Relaxed structures: ZnS2C2O6F6

In ZnS2C2O6F6, every O atom was replaced by Se or Te. Each began in the structure of ZnS2C2O6F6, and the atoms and the lattice relaxed within its symmetry.

ZnS2C2O6F6 (R-3), relaxed in r2SCAN+D3(BJ) (VASP):
{"group": "R-3", "cell": {"a": 4.875, "c": 30.681}, "sites": [["C", "6c", 0, 0, 0.2215], ["F", "18f", 0.0207, 0.7519, 0.2069], ["O", "18f", 0.0274, 0.7261, 0.7072], ["S", "6c", 0, 0, 0.2815], ["Zn", "3a", 0, 0, 0]]}

ZnS2C2O6F6 (R-3), relaxed in rev-vdW-DF2 (VASP):
{"group": "R-3", "cell": {"a": 4.904, "c": 31.132}, "sites": [["C", "6c", 0, 0, 0.2219], ["F", "18f", 0.0189, 0.7507, 0.2075], ["O", "18f", 0.025, 0.7235, 0.707], ["S", "6c", 0, 0, 0.2817], ["Zn", "3a", 0, 0, 0]]}

ZnS2C2Se6F6 (R-3), unstable to distortion according to a learned potential, relaxed in rev-vdW-DF2 (VASP):
{"group": "R-3", "cell": {"a": 6.081, "c": 31.917}, "sites": [["C", "6c", 0, 0, 0.2112], ["F", "18f", 0.0261, 0.2201, 0.1963], ["S", "6c", 0, 0, 0.2692], ["Se", "18f", 0.0441, 0.782, 0.6134], ["Zn", "3a", 0, 0, 0]]}

ZnS2C2Te6F6 (R-3), unstable to distortion according to a learned potential, relaxed in rev-vdW-DF2 (VASP):
{"group": "R-3", "cell": {"a": 6.628, "c": 30.716}, "sites": [["C", "6c", 0, 0, 0.201], ["F", "18f", 0.0443, 0.8351, 0.185], ["S", "6c", 0, 0, 0.2607], ["Te", "18f", 0.0547, 0.4505, 0.2726], ["Zn", "3a", 0, 0, 0]]}
